Relaxed surfaces of Au3Pd5InAg (P4/mmm)

Miller indices refer to the conventional cell with roughly a = 4.2 Å, c = 18.5 Å. A slab's termination, or an adsorbate's site, needn't be the most stable one. Unless it was free, the lattice is the bulk crystal's, which may come from another functional.

A (115) slab (8 Ag, 24 Au, 8 In and 40 Pd atoms), relaxed in RPBE:
80
Lattice="6.1155 0 0 3.0577 24.0355 0 0 0 21.5025" pbc="T T F"
In 3.057 9.482 7.146
Au 6.113 9.496 7.136
In 3.057 19.029 7.073
Au 6.113 19.091 7.081
Ag 6.114 4.639 7.224
Au 6.115 14.236 7.16
Au 3.056 14.274 7.205
Pd 4.616 16.67 7.228
Pd 7.613 16.671 7.228
Pd 4.533 21.398 7.222
Pd 7.694 21.397 7.222
Ag 6.114 23.839 7.203
Au 3.055 4.648 7.319
Pd 1.527 7.103 7.324
Pd 4.584 7.102 7.324
Pd 1.543 11.838 7.284
Pd 4.568 11.839 7.283
Au 3.055 23.865 7.261
Pd 1.52 2.223 7.361
Pd 4.589 2.224 7.361
Pd 1.528 9.902 9.525
Pd 4.585 9.902 9.525
Au 3.058 17.127 9.52
In 6.115 17.162 9.541
Pd 4.578 19.507 9.458
Pd 7.652 19.507 9.458
Au 6.115 21.934 9.53
Pd 1.558 0.311 9.6
Pd 4.555 0.311 9.601
Pd 1.496 5.143 9.642
Pd 4.618 5.143 9.641
Au 3.057 7.523 9.626
In 6.114 7.547 9.617
Au 3.058 12.337 9.605
Au 6.115 12.334 9.612
Pd 4.601 14.735 9.556
Pd 7.63 14.735 9.557
Ag 3.057 21.97 9.575
Ag 3.056 2.734 9.669
Au 6.114 2.718 9.68
Au 3.059 20.068 11.823
Ag 6.117 20.053 11.833
Ag 6.117 0.816 11.927
Pd 1.543 8.051 11.946
Pd 4.572 8.051 11.947
Au 6.116 10.449 11.898
Au 3.058 10.452 11.89
In 3.059 15.239 11.885
Au 6.116 15.263 11.877
Pd 4.555 17.643 11.861
Pd 7.678 17.644 11.861
Pd 4.618 22.475 11.901
Pd 7.615 22.475 11.902
Au 3.058 0.852 11.972
Pd 1.521 3.279 12.044
Pd 4.595 3.279 12.044
In 3.058 5.624 11.961
Au 6.115 5.659 11.983
Pd 4.588 12.884 11.978
Pd 7.646 12.884 11.978
Pd 4.585 20.562 14.141
Pd 7.653 20.563 14.141
Pd 1.515 10.948 14.219
Pd 4.605 10.947 14.219
Pd 4.589 15.685 14.179
Pd 7.646 15.683 14.178
Au 6.118 18.139 14.184
Au 3.061 22.956 14.241
Pd 1.48 1.389 14.281
Pd 4.64 1.388 14.28
Pd 1.56 6.115 14.274
Pd 4.557 6.116 14.274
Au 3.058 8.55 14.342
Au 6.117 8.512 14.297
Ag 3.059 18.147 14.279
Ag 6.117 22.983 14.299
Au 3.06 3.695 14.421
In 6.116 3.757 14.429
Au 3.06 13.29 14.367
In 6.117 13.304 14.357

A (115) slab with O added as an adsorbate (8 Ag, 24 Au, 8 In, 1 O and 40 Pd atoms), relaxed in RPBE with the first 40 atoms held:
81
Lattice="6.1155 0 0 3.0577 24.0355 0 0 0 21.5025" pbc="T T F"
In 3.057 19.029 5.823
Au 6.113 19.091 5.831
In 3.057 9.482 5.896
Au 6.113 9.496 5.886
Au 6.115 14.236 5.91
Ag 6.114 4.639 5.974
Pd 1.543 11.838 6.034
Pd 4.568 11.839 6.033
Au 3.056 14.274 5.955
Pd 4.616 16.67 5.978
Pd 7.613 16.671 5.978
Pd 4.533 21.398 5.972
Pd 7.694 21.397 5.972
Ag 6.114 23.839 5.953
Au 3.055 23.865 6.011
Pd 1.52 2.223 6.111
Pd 4.589 2.224 6.111
Au 3.055 4.648 6.069
Pd 1.527 7.103 6.074
Pd 4.584 7.102 6.074
Pd 4.578 19.507 8.208
Pd 7.652 19.507 8.208
Pd 1.528 9.902 8.275
Pd 4.585 9.902 8.275
Pd 4.601 14.735 8.306
Pd 7.63 14.735 8.307
Au 3.058 17.127 8.27
In 6.115 17.162 8.291
Au 6.115 21.934 8.28
Ag 3.057 21.97 8.325
Pd 1.558 0.311 8.35
Pd 4.555 0.311 8.351
Ag 3.056 2.734 8.419
Au 6.114 2.718 8.43
Pd 1.496 5.143 8.392
Pd 4.618 5.143 8.391
Au 3.057 7.523 8.376
In 6.114 7.547 8.367
Au 3.058 12.337 8.355
Au 6.115 12.334 8.362
Au 3.056 10.463 10.638
Au 6.114 10.461 10.645
In 3.057 15.237 10.634
Au 6.114 15.263 10.626
Pd 4.551 17.636 10.613
Pd 7.678 17.635 10.613
Ag 6.114 20.033 10.579
Au 3.056 20.053 10.564
Pd 4.619 22.451 10.639
Pd 7.608 22.451 10.639
Au 3.055 0.826 10.737
Ag 6.114 0.793 10.683
In 3.056 5.614 10.702
Au 6.114 5.671 10.732
Pd 1.542 8.065 10.685
Pd 4.57 8.066 10.684
Pd 4.585 12.891 10.731
Pd 7.642 12.891 10.731
Pd 1.495 3.266 10.823
Pd 4.617 3.266 10.823
Pd 4.585 15.675 12.936
Pd 7.643 15.675 12.936
Au 6.114 18.11 12.94
Pd 4.578 20.507 12.886
Pd 7.648 20.507 12.887
Pd 1.561 1.315 13.048
Pd 4.547 1.314 13.048
Pd 1.587 6.187 13.02
Pd 4.524 6.188 13.019
Au 6.113 8.548 13.043
Pd 1.506 10.973 12.972
Pd 4.605 10.973 12.971
Ag 3.056 18.116 13.04
Au 3.056 22.88 12.952
Ag 6.113 22.896 13.036
Au 3.056 8.599 13.084
Au 3.056 13.299 13.132
In 6.113 13.317 13.116
Au 3.055 3.722 13.152
In 6.113 3.949 13.248
O 6.111 2.03 14.195

A (115) slab with O added as an adsorbate (8 Ag, 24 Au, 8 In, 1 O and 40 Pd atoms), relaxed in RPBE with the first 40 atoms held:
81
Lattice="6.1155 0 0 3.0577 24.0355 0 0 0 21.5025" pbc="T T F"
In 3.057 19.029 5.823
Au 6.113 19.091 5.831
In 3.057 9.482 5.896
Au 6.113 9.496 5.886
Au 6.115 14.236 5.91
Ag 6.114 4.639 5.974
Pd 1.543 11.838 6.034
Pd 4.568 11.839 6.033
Au 3.056 14.274 5.955
Pd 4.616 16.67 5.978
Pd 7.613 16.671 5.978
Pd 4.533 21.398 5.972
Pd 7.694 21.397 5.972
Ag 6.114 23.839 5.953
Au 3.055 23.865 6.011
Pd 1.52 2.223 6.111
Pd 4.589 2.224 6.111
Au 3.055 4.648 6.069
Pd 1.527 7.103 6.074
Pd 4.584 7.102 6.074
Pd 4.578 19.507 8.208
Pd 7.652 19.507 8.208
Pd 1.528 9.902 8.275
Pd 4.585 9.902 8.275
Pd 4.601 14.735 8.306
Pd 7.63 14.735 8.307
Au 3.058 17.127 8.27
In 6.115 17.162 8.291
Au 6.115 21.934 8.28
Ag 3.057 21.97 8.325
Pd 1.558 0.311 8.35
Pd 4.555 0.311 8.351
Ag 3.056 2.734 8.419
Au 6.114 2.718 8.43
Pd 1.496 5.143 8.392
Pd 4.618 5.143 8.391
Au 3.057 7.523 8.376
In 6.114 7.547 8.367
Au 3.058 12.337 8.355
Au 6.115 12.334 8.362
Au 3.056 10.431 10.61
In 3.057 15.226 10.64
Pd 4.548 17.642 10.603
Pd 7.682 17.642 10.604
Au 3.056 20.082 10.57
Ag 6.114 20.068 10.569
Pd 4.616 22.492 10.647
Pd 7.612 22.491 10.648
Ag 6.114 0.829 10.676
Au 3.056 0.864 10.717
In 3.056 5.624 10.712
Au 6.114 5.653 10.73
Pd 1.539 8.039 10.702
Pd 4.574 8.039 10.702
Au 6.114 10.432 10.651
Pd 4.6 12.867 10.727
Pd 7.628 12.867 10.726
Au 6.114 15.253 10.66
Pd 1.519 3.283 10.795
Pd 4.593 3.283 10.795
Au 6.114 18.249 12.904
Pd 4.586 20.639 12.884
Pd 7.642 20.639 12.884
Pd 1.477 1.404 13.03
Pd 4.634 1.405 13.029
Pd 1.55 6.088 13.033
Pd 4.561 6.088 13.032
Pd 1.56 10.862 12.958
Pd 4.55 10.863 12.958
Pd 4.508 15.814 12.987
Pd 7.721 15.815 12.988
Ag 3.057 18.26 12.999
Au 3.056 22.997 12.991
Au 3.056 8.482 13.109
Au 6.113 8.479 13.064
Au 3.055 13.29 13.067
Ag 6.114 23.031 13.055
Au 3.055 3.694 13.183
In 6.113 3.748 13.187
In 6.114 13.08 13.168
O 6.115 14.985 14.07

A (115) slab with OH added as an adsorbate (8 Ag, 24 Au, 1 H, 8 In, 1 O and 40 Pd atoms), relaxed in RPBE with the first 40 atoms held:
82
Lattice="6.1155 0 0 3.0577 24.0355 0 0 0 21.5025" pbc="T T F"
In 3.057 19.029 5.823
Au 6.113 19.091 5.831
In 3.057 9.482 5.896
Au 6.113 9.496 5.886
Au 6.115 14.236 5.91
Ag 6.114 4.639 5.974
Pd 1.543 11.838 6.034
Pd 4.568 11.839 6.033
Au 3.056 14.274 5.955
Pd 4.616 16.67 5.978
Pd 7.613 16.671 5.978
Pd 4.533 21.398 5.972
Pd 7.694 21.397 5.972
Ag 6.114 23.839 5.953
Au 3.055 23.865 6.011
Pd 1.52 2.223 6.111
Pd 4.589 2.224 6.111
Au 3.055 4.648 6.069
Pd 1.527 7.103 6.074
Pd 4.584 7.102 6.074
Pd 4.578 19.507 8.208
Pd 7.652 19.507 8.208
Pd 1.528 9.902 8.275
Pd 4.585 9.902 8.275
Pd 4.601 14.735 8.306
Pd 7.63 14.735 8.307
Au 3.058 17.127 8.27
In 6.115 17.162 8.291
Au 6.115 21.934 8.28
Ag 3.057 21.97 8.325
Pd 1.558 0.311 8.35
Pd 4.555 0.311 8.351
Ag 3.056 2.734 8.419
Au 6.114 2.718 8.43
Pd 1.496 5.143 8.392
Pd 4.618 5.143 8.391
Au 3.057 7.523 8.376
In 6.114 7.547 8.367
Au 3.058 12.337 8.355
Au 6.115 12.334 8.362
Au 3.055 10.45 10.624
Au 6.11 10.436 10.643
In 3.076 15.226 10.631
Au 6.105 15.257 10.637
Pd 4.547 17.625 10.622
Pd 7.669 17.646 10.589
Au 3.059 20.064 10.572
Ag 6.11 20.051 10.58
Pd 4.614 22.475 10.65
Pd 7.613 22.475 10.649
Ag 6.114 0.815 10.676
Au 3.056 0.852 10.719
In 3.055 5.621 10.711
Au 6.113 5.655 10.732
Pd 1.542 8.044 10.7
Pd 4.567 8.043 10.697
Pd 7.616 12.882 10.719
Pd 1.517 3.277 10.793
Pd 4.593 3.277 10.793
Pd 4.61 12.877 10.76
Pd 7.683 15.732 12.865
Au 6.13 18.164 12.922
Pd 4.587 20.584 12.89
Pd 7.646 20.586 12.888
Pd 1.476 1.386 13.028
Pd 4.634 1.386 13.028
Pd 1.554 6.094 13.031
Pd 4.553 6.093 13.029
Pd 1.51 10.882 12.967
Pd 4.582 10.914 12.957
Pd 4.574 15.724 12.961
Ag 3.056 18.184 13.012
Au 3.056 22.964 12.991
Ag 6.114 22.992 13.05
Au 3.056 8.515 13.103
Au 6.105 8.483 13.052
Au 2.988 13.26 13.058
Au 3.055 3.684 13.178
In 6.114 3.742 13.181
In 6.14 13.228 13.199
O 5.353 14.444 14.813
H 6.028 14.977 15.269

A (115) slab with OH added as an adsorbate (8 Ag, 24 Au, 1 H, 8 In, 1 O and 40 Pd atoms), relaxed in RPBE with the first 40 atoms held:
82
Lattice="6.1155 0 0 3.0577 24.0355 0 0 0 21.5025" pbc="T T F"
In 3.057 19.029 5.823
Au 6.113 19.091 5.831
In 3.057 9.482 5.896
Au 6.113 9.496 5.886
Au 6.115 14.236 5.91
Ag 6.114 4.639 5.974
Pd 1.543 11.838 6.034
Pd 4.568 11.839 6.033
Au 3.056 14.274 5.955
Pd 4.616 16.67 5.978
Pd 7.613 16.671 5.978
Pd 4.533 21.398 5.972
Pd 7.694 21.397 5.972
Ag 6.114 23.839 5.953
Au 3.055 23.865 6.011
Pd 1.52 2.223 6.111
Pd 4.589 2.224 6.111
Au 3.055 4.648 6.069
Pd 1.527 7.103 6.074
Pd 4.584 7.102 6.074
Pd 4.578 19.507 8.208
Pd 7.652 19.507 8.208
Pd 1.528 9.902 8.275
Pd 4.585 9.902 8.275
Pd 4.601 14.735 8.306
Pd 7.63 14.735 8.307
Au 3.058 17.127 8.27
In 6.115 17.162 8.291
Au 6.115 21.934 8.28
Ag 3.057 21.97 8.325
Pd 1.558 0.311 8.35
Pd 4.555 0.311 8.351
Ag 3.056 2.734 8.419
Au 6.114 2.718 8.43
Pd 1.496 5.143 8.392
Pd 4.618 5.143 8.391
Au 3.057 7.523 8.376
In 6.114 7.547 8.367
Au 3.058 12.337 8.355
Au 6.115 12.334 8.362
Au 3.056 10.441 10.613
Au 6.114 10.434 10.645
Pd 4.558 17.641 10.594
Pd 7.672 17.64 10.595
Au 3.056 20.07 10.57
Ag 6.115 20.059 10.576
Pd 4.615 22.479 10.649
Ag 6.114 0.817 10.675
Au 3.056 0.854 10.717
In 3.057 5.62 10.71
Au 6.114 5.652 10.731
Pd 1.543 8.04 10.702
Pd 4.57 8.041 10.702
Pd 4.603 12.877 10.735
Pd 7.625 12.877 10.736
In 3.057 15.239 10.65
Au 6.114 15.253 10.65
Pd 7.613 22.479 10.65
Pd 1.518 3.277 10.795
Pd 4.594 3.277 10.795
Pd 4.545 15.747 12.916
Pd 7.683 15.746 12.916
Au 6.115 18.177 12.905
Pd 4.585 20.593 12.888
Pd 7.644 20.593 12.888
Pd 1.477 1.38 13.028
Pd 4.635 1.38 13.027
Pd 1.554 6.076 13.031
Pd 4.558 6.076 13.031
Pd 1.542 10.864 12.96
Pd 4.57 10.864 12.96
Ag 3.057 18.198 12.996
Au 3.057 22.965 12.993
Au 3.056 8.482 13.113
Au 6.114 8.466 13.06
Au 3.056 13.259 13.068
Ag 6.114 22.995 13.052
Au 3.056 3.674 13.181
In 6.114 3.73 13.184
In 6.114 13.14 13.155
O 6.117 14.693 14.63
H 6.118 14.518 15.587

A (115) slab with OH added as an adsorbate (8 Ag, 24 Au, 1 H, 8 In, 1 O and 40 Pd atoms), relaxed in RPBE with the first 40 atoms held:
82
Lattice="6.1155 0 0 3.0577 24.0355 0 0 0 21.5025" pbc="T T F"
In 3.057 19.029 5.823
Au 6.113 19.091 5.831
In 3.057 9.482 5.896
Au 6.113 9.496 5.886
Au 6.115 14.236 5.91
Ag 6.114 4.639 5.974
Pd 1.543 11.838 6.034
Pd 4.568 11.839 6.033
Au 3.056 14.274 5.955
Pd 4.616 16.67 5.978
Pd 7.613 16.671 5.978
Pd 4.533 21.398 5.972
Pd 7.694 21.397 5.972
Ag 6.114 23.839 5.953
Au 3.055 23.865 6.011
Pd 1.52 2.223 6.111
Pd 4.589 2.224 6.111
Au 3.055 4.648 6.069
Pd 1.527 7.103 6.074
Pd 4.584 7.102 6.074
Pd 4.578 19.507 8.208
Pd 7.652 19.507 8.208
Pd 1.528 9.902 8.275
Pd 4.585 9.902 8.275
Pd 4.601 14.735 8.306
Pd 7.63 14.735 8.307
Au 3.058 17.127 8.27
In 6.115 17.162 8.291
Au 6.115 21.934 8.28
Ag 3.057 21.97 8.325
Pd 1.558 0.311 8.35
Pd 4.555 0.311 8.351
Ag 3.056 2.734 8.419
Au 6.114 2.718 8.43
Pd 1.496 5.143 8.392
Pd 4.618 5.143 8.391
Au 3.057 7.523 8.376
In 6.114 7.547 8.367
Au 3.058 12.337 8.355
Au 6.115 12.334 8.362
Au 3.056 10.455 10.637
Au 6.114 10.453 10.645
In 3.057 15.23 10.633
Au 6.114 15.256 10.626
Pd 4.552 17.63 10.614
Pd 7.678 17.63 10.614
Au 3.056 20.047 10.563
Ag 6.115 20.032 10.581
Pd 4.618 22.45 10.641
Pd 7.61 22.451 10.642
Au 3.056 0.831 10.735
Ag 6.114 0.794 10.687
In 3.057 5.61 10.7
Au 6.114 5.674 10.725
Pd 1.544 8.06 10.691
Pd 4.569 8.06 10.69
Pd 4.585 12.883 10.731
Pd 7.642 12.883 10.732
Pd 1.49 3.268 10.811
Pd 4.623 3.268 10.812
Pd 4.586 15.645 12.937
Pd 7.643 15.645 12.936
Au 6.114 18.081 12.943
Pd 4.573 20.474 12.888
Pd 7.655 20.474 12.888
Pd 1.565 1.254 13.025
Pd 4.543 1.253 13.025
Pd 1.581 6.14 13.021
Pd 4.531 6.14 13.021
Au 6.114 8.512 13.049
Pd 1.508 10.94 12.972
Pd 4.604 10.94 12.972
Ag 3.057 18.083 13.043
Ag 6.113 22.848 13.046
Au 3.056 22.856 12.961
Au 3.056 3.67 13.128
Au 3.057 8.561 13.095
Au 3.056 13.269 13.133
In 6.113 13.284 13.114
In 6.114 3.868 13.203
O 6.11 2.061 14.512
H 6.109 1.917 15.474
